Relaxed surfaces of SeSb2Ba4 (I-42d)

Miller indices refer to the conventional cell with roughly a = 10.1 Å, c = 10.1 Å. A slab's termination, or an adsorbate's site, needn't be the most stable one. Unless it was free, the lattice is the bulk crystal's, which may come from another functional.

A (100) slab (24 Ba, 12 Sb and 6 Se atoms), relaxed in r2SCAN+rVV10 with the first 19 atoms held:
42
Lattice="10.2736 0 0 0 10.3021 0 0 0 31.2104" pbc="T T F"
Se 5.137 5.151 12.306
Se 0 7.727 12.306
Ba 1.882 4.596 13.037
Ba 3.255 8.282 13.037
Sb 2.568 1.288 13.598
Ba 9.542 0.555 14.188
Ba 5.868 2.02 14.188
Sb 8.982 3.863 14.874
Sb 6.429 9.014 14.874
Ba 5.868 5.706 15.56
Ba 9.542 7.171 15.56
Sb 2.568 6.439 16.151
Ba 1.882 3.131 16.711
Ba 3.255 9.747 16.711
Se 0 0 17.442
Se 5.137 2.576 17.442
Ba 8.391 3.131 18.174
Ba 7.019 9.747 18.174
Sb 7.705 6.439 18.734
Ba 8.923 3.134 8.043
Sb 7.77 6.158 8.558
Ba 4.519 5.843 9.144
Ba 0.654 7.078 9.168
Sb 1.597 3.842 9.583
Sb 3.6 8.989 9.706
Ba 4.467 1.907 10.437
Ba 0.874 0.61 10.661
Sb 7.833 1.432 10.929
Ba 7.005 8.467 11.223
Ba 8.309 4.721 11.665
Ba 4.47 5.716 19.178
Ba 0.668 7.159 19.177
Sb 1.448 3.882 20.238
Sb 3.689 8.992 20.237
Ba 0.602 0.424 20.802
Ba 4.534 2.147 20.802
Sb 7.705 1.286 21.09
Ba 8.561 4.591 21.836
Ba 6.851 8.283 21.836
Se 5.441 5.227 22.275
Se 9.97 7.649 22.272
Ba 2.569 6.437 22.594

A (100) slab (24 Ba, 12 Sb and 6 Se atoms), relaxed in r2SCAN+rVV10:
42
Lattice="10.2736 0 0 0 10.3021 0 0 0 31.2104" pbc="T T F"
Se 9.837 10.135 8.266
Ba 9.079 2.94 8.608
Ba 6.874 9.326 8.581
Sb 7.672 6.11 9.268
Ba 0.575 7.285 9.635
Ba 4.447 5.699 9.998
Sb 1.49 3.914 10.385
Sb 3.807 8.939 10.401
Ba 0.742 0.529 11.133
Ba 4.314 1.886 11.326
Sb 7.648 1.27 11.611
Ba 8.379 4.523 12.266
Ba 7.063 8.246 12.322
Se -0.001 7.741 13.028
Se 5.139 5.13 13.122
Ba 3.252 8.271 13.745
Ba 1.851 4.609 13.75
Sb 2.569 1.285 14.356
Ba 9.543 0.553 14.914
Ba 5.884 2.029 14.925
Sb 8.992 3.863 15.605
Sb 6.44 9.014 15.605
Ba 5.884 5.698 16.285
Ba 9.543 7.173 16.296
Sb 2.569 6.441 16.855
Ba 1.851 3.117 17.46
Ba 3.252 9.758 17.465
Se 5.139 2.596 18.088
Se -0.001 10.287 18.183
Ba 8.379 3.204 18.945
Ba 7.063 9.783 18.888
Sb 7.648 6.457 19.599
Ba 4.314 5.84 19.884
Ba 0.742 7.197 20.077
Sb 1.49 3.812 20.826
Sb 3.807 9.089 20.809
Ba 4.447 2.028 21.212
Ba 0.575 0.442 21.575
Sb 7.672 1.616 21.942
Ba 9.079 4.786 22.603
Ba 6.874 8.703 22.63
Se 9.837 7.894 22.944

A (100) slab (24 Ba, 12 Sb and 6 Se atoms), relaxed in r2SCAN+rVV10 with the first 17 atoms held:
42
Lattice="10.2736 0 0 0 10.3021 0 0 0 30.6202" pbc="T T F"
Sb 2.568 1.288 12.447
Ba 9.542 0.555 13.037
Ba 5.868 2.02 13.037
Sb 8.982 3.863 13.723
Sb 6.429 9.014 13.723
Ba 5.868 5.706 14.409
Ba 9.542 7.171 14.409
Sb 2.568 6.439 15
Ba 1.882 3.131 15.56
Ba 3.255 9.747 15.56
Se 0 0 16.291
Se 5.137 2.576 16.291
Ba 8.391 3.131 17.023
Ba 7.019 9.747 17.023
Sb 7.705 6.439 17.583
Ba 4.406 5.706 18.174
Ba 0.731 7.171 18.174
Ba 4.522 5.755 8.089
Ba 0.615 7.123 8.089
Sb 1.658 4.022 8.515
Sb 3.479 8.856 8.515
Ba 0.729 0.832 9.311
Ba 4.408 1.744 9.311
Sb 7.705 1.288 9.936
Ba 8.439 4.491 10.46
Ba 6.971 8.386 10.46
Se 5.265 5.254 11.119
Se 10.145 7.624 11.119
Ba 1.932 4.614 11.921
Ba 3.205 8.263 11.921
Sb 1.324 3.862 18.832
Sb 3.812 9.016 18.832
Ba 0.69 0.623 19.684
Ba 4.447 1.952 19.684
Sb 7.705 1.288 19.927
Ba 8.308 4.555 20.733
Ba 7.102 8.323 20.733
Se 5.156 5.695 21.37
Se 10.254 7.182 21.37
Ba 2.226 4.524 22.055
Ba 2.911 8.354 22.055
Sb 2.568 1.288 22.524

A (112) slab (24 Ba, 12 Sb and 6 Se atoms), relaxed in r2SCAN+rVV10 with the first 18 atoms held:
42
Lattice="8.9054 0 0 0 14.5291 0 0 0 28.098" pbc="T T F"
Ba 7.738 4.446 11.794
Ba 3.285 6.451 11.794
Ba 1.8 1.848 12.102
Ba 6.252 9.049 12.102
Se 4.42 3.632 13.279
Se 8.873 7.265 13.279
Sb 7.391 11.799 13.808
Sb 2.939 13.626 13.808
Ba 6.197 0.814 13.858
Ba 1.744 10.083 13.858
Sb 8.864 2.73 14.852
Sb 4.411 8.167 14.852
Ba 6.398 5.417 15.362
Ba 1.945 5.48 15.362
Ba 4.759 11.711 15.996
Ba 0.306 13.715 15.996
Ba 3.273 1.784 16.304
Ba 7.726 9.112 16.304
Ba 0.383 1.876 8.184
Ba 4.836 9.021 8.184
Se 2.72 0.246 9.383
Se 7.173 10.651 9.383
Ba 4.603 3.023 9.552
Ba 0.151 7.874 9.552
Sb 1.507 4.578 9.656
Sb 5.96 6.319 9.656
Sb 7.28 1.019 10.653
Sb 2.827 9.878 10.653
Ba 0.437 12.613 10.819
Ba 4.89 12.813 10.819
Se 1.393 11.054 17.572
Se 5.845 14.372 17.572
Ba 7.477 2.662 18.014
Ba 3.024 8.235 18.014
Sb 4.522 4.727 18.146
Sb 0.069 6.17 18.146
Sb 1.205 0.795 19.241
Sb 5.658 10.102 19.241
Ba 7.958 12.567 19.351
Ba 3.505 12.859 19.351
Ba 1.967 4.003 19.995
Ba 6.419 6.894 19.995

A (211) slab (24 Ba, 12 Sb and 6 Se atoms), relaxed in r2SCAN+rVV10 with the first 16 atoms held:
42
Lattice="8.9054 0 0 0.0329 14.5492 0 0 0 28.3695" pbc="T T F"
Ba 1.147 8.952 12.077
Ba 5.655 10.991 12.096
Ba 2.641 13.656 12.439
Ba 7.129 6.349 12.457
Sb 4.461 8.166 13.621
Sb 8.913 11.804 13.609
Se 1.473 1.8 14.14
Sb 5.935 3.613 14.136
Ba 7.06 0.107 14.176
Ba 2.62 5.344 14.23
Se 8.905 7.255 15.189
Sb 4.461 12.716 15.192
Ba 2.475 9.982 15.75
Ba 6.928 9.95 15.695
Ba 4.093 1.671 16.273
Ba 8.602 3.709 16.292
Ba 2.777 3.766 8.143
Ba 8.263 6.712 8.45
Ba 4.304 13.575 8.531
Sb 5.857 4.593 9.271
Sb 1.681 0.845 9.354
Sb 2.935 10.884 9.826
Ba 8.758 12.396 10.021
Ba 4.247 7.659 10.092
Se 7.349 9.055 10.17
Sb 1.464 5.496 10.757
Se 6.016 14.364 11.048
Ba 8.259 2.602 11.182
Ba 3.972 2.643 11.577
Ba 5.665 6.347 16.694
Ba 1.163 13.448 17.133
Sb 2.949 4.509 17.725
Sb 7.403 0.962 17.851
Se 4.48 9.106 18.079
Ba 1.346 7.424 18.375
Sb 8.713 10.594 18.523
Ba 5.535 12.679 18.474
Se 3.218 0.405 19.234
Sb 7.657 5.434 19.502
Ba 5.328 2.928 19.722
Ba 0.922 2.609 19.758
Ba 6.637 8.585 20.219

A (001) slab (32 Ba, 16 Sb and 8 Se atoms), relaxed in r2SCAN+rVV10 with the first 18 atoms held:
56
Lattice="10.2736 0 0 0 20.5472 0 0 0 26.1021" pbc="T T F"
Sb 2.568 1.292 11.763
Sb 7.705 8.982 11.763
Sb 2.568 11.565 11.763
Sb 7.705 19.255 11.763
Ba 9.542 1.882 12.496
Ba 0.731 8.391 12.496
Ba 9.542 12.156 12.496
Ba 0.731 18.665 12.496
Se 0 5.137 13.051
Se 0 15.41 13.051
Ba 3.255 4.406 13.606
Ba 7.019 5.868 13.606
Ba 3.255 14.679 13.606
Ba 7.019 16.142 13.606
Sb 6.429 2.568 14.339
Sb 3.845 7.705 14.339
Sb 6.429 12.842 14.339
Sb 3.845 17.979 14.339
Se 5.137 0 8.388
Ba 2.037 0.436 8.498
Ba 8.237 20.111 8.498
Ba 8.517 9.565 8.621
Ba 1.757 10.983 8.621
Sb 9.398 2.658 9.089
Sb 1.094 7.754 9.114
Sb 9.18 12.793 9.114
Sb 0.876 17.889 9.089
Ba 1.956 4.408 9.943
Ba 8.317 16.139 9.943
Ba 8.392 5.668 10.019
Ba 1.881 14.879 10.019
Se 5.16 5.181 10.825
Se 5.114 15.366 10.825
Ba 5.839 1.921 10.886
Ba 4.434 18.626 10.886
Ba 4.366 8.241 11.055
Ba 5.908 12.307 11.055
Ba 7.158 9.483 15.066
Ba 3.116 11.064 15.066
Ba 3.191 0.696 15.185
Se 0 10.274 15.217
Ba 7.083 19.852 15.185
Se 0 0 15.324
Ba 0.572 6.978 16.067
Ba 9.701 13.569 16.067
Ba 9.563 3.141 16.188
Ba 0.711 17.406 16.188
Sb 2.454 4.18 16.981
Sb 7.676 6.199 16.99
Sb 2.597 14.348 16.99
Sb 7.819 16.368 16.981
Ba 4.477 6.825 17.488
Ba 5.797 13.722 17.488
Ba 5.586 3.036 17.591
Ba 4.688 17.511 17.591
Se 5.137 0 17.717
